Relaxed crystal structures

TlGaSn2Se6 (P1), relaxed in r2SCAN+rVV10:
{"group": "P1", "cell": {"a": 6.783, "b": 6.804, "c": 6.674, "alpha": 102.07, "beta": 97.87, "gamma": 99.58}, "sites": [["Tl", "1a", 0, 0, 0], ["Ga", "1a", 0.117, 0.4221, 0.5744], ["Sn", "1a", 0.5492, 0.1544, 0.4424], ["Sn", "1a", 0.3995, 0.5673, 0.1418], ["Se", "1a", 0.359, 0.6972, 0.8139], ["Se", "1a", 0.8109, 0.4106, 0.719], ["Se", "1a", 0.6917, 0.8263, 0.3921], ["Se", "1a", 0.508, 0.2199, 0.0757], ["Se", "1a", 0.053, 0.5095, 0.2437], ["Se", "1a", 0.1965, 0.0848, 0.5307]]}

TlGa2AsSe6 (P1), relaxed in r2SCAN+rVV10:
{"group": "P1", "cell": {"a": 6.568, "b": 6.637, "c": 6.452, "alpha": 102.84, "beta": 98.29, "gamma": 98.78}, "sites": [["Tl", "1a", 0, 0, 0], ["As", "1a", 0.1602, 0.4175, 0.5983], ["Ga", "1a", 0.595, 0.1405, 0.436], ["Ga", "1a", 0.4562, 0.5563, 0.1807], ["Se", "1a", 0.3918, 0.6913, 0.8575], ["Se", "1a", 0.8472, 0.3936, 0.7345], ["Se", "1a", 0.7222, 0.8232, 0.4148], ["Se", "1a", 0.5475, 0.2189, 0.0939], ["Se", "1a", 0.1079, 0.5215, 0.274], ["Se", "1a", 0.2522, 0.0848, 0.5439]]}

TlAg5CdSe4 (Cm), relaxed in r2SCAN+rVV10:
{"group": "Im", "cell": {"a": 11.1, "b": 4.152, "c": 10.985, "beta": 91.71}, "sites": [["Tl", "2a", 0, 0, 0], ["Cd", "2a", 0.7028, 0, 0.7716], ["Ag", "2a", 0.206, 0, 0.7178], ["Ag", "2a", 0.0104, 0, 0.3694], ["Ag", "2a", 0.6201, 0, 0.0343], ["Ag", "2a", 0.95, 0, 0.6327], ["Ag", "2a", 0.3525, 0, 0.9576], ["Se", "2a", 0.7296, 0, 0.5397], ["Se", "2a", 0.4404, 0, 0.7332], ["Se", "2a", 0.2526, 0, 0.4253], ["Se", "2a", 0.5512, 0, 0.2583]]}

CsTlTa2Se6 (P1), relaxed in r2SCAN+rVV10:
{"group": "P1", "cell": {"a": 7.331, "b": 7.366, "c": 6.113, "alpha": 89.91, "beta": 88.4, "gamma": 120.02}, "sites": [["Tl", "1a", 0.68, 0.335, 0.26], ["Cs", "1a", 0.29, 0.6707, 0.7467], ["Ta", "1a", 0.0206, 0.0419, 0.0246], ["Ta", "1a", 0.9221, 0.9763, 0.5295], ["Se", "1a", 0.1536, 0.3439, 0.2547], ["Se", "1a", 0.6542, 0.8636, 0.2368], ["Se", "1a", 0.1323, 0.8446, 0.2515], ["Se", "1a", 0.7898, 0.6732, 0.7681], ["Se", "1a", 0.2884, 0.166, 0.7152], ["Se", "1a", 0.7992, 0.168, 0.7598]]}

TlGe3AsSe5 (P1), relaxed in r2SCAN+rVV10:
{"group": "P1", "cell": {"a": 6.584, "b": 6.599, "c": 6.486, "alpha": 100.33, "beta": 99.36, "gamma": 100.56}, "sites": [["Tl", "1a", 0, 0, 0], ["Ge", "1a", 0.1858, 0.4476, 0.5651], ["Ge", "1a", 0.6145, 0.1637, 0.4129], ["Ge", "1a", 0.4761, 0.6059, 0.1579], ["Se", "1a", 0.4277, 0.7211, 0.8252], ["Se", "1a", 0.8662, 0.4224, 0.6913], ["As", "1a", 0.7606, 0.86, 0.3926], ["Se", "1a", 0.561, 0.2674, 0.0788], ["Se", "1a", 0.125, 0.5436, 0.2287], ["Se", "1a", 0.2818, 0.1159, 0.5269]]}

TlGa2VSe6 (P1), relaxed in r2SCAN+rVV10:
{"group": "P1", "cell": {"a": 6.552, "b": 6.632, "c": 6.424, "alpha": 103.38, "beta": 97.4, "gamma": 99.06}, "sites": [["Tl", "1a", 0, 0, 0], ["V", "1a", 0.1483, 0.4376, 0.5807], ["Ga", "1a", 0.5848, 0.1559, 0.4103], ["Ga", "1a", 0.4578, 0.5716, 0.1587], ["Se", "1a", 0.3912, 0.694, 0.8262], ["Se", "1a", 0.837, 0.4203, 0.7015], ["Se", "1a", 0.7195, 0.8425, 0.3963], ["Se", "1a", 0.5413, 0.2314, 0.068], ["Se", "1a", 0.1078, 0.5309, 0.2611], ["Se", "1a", 0.2459, 0.1147, 0.5333]]}
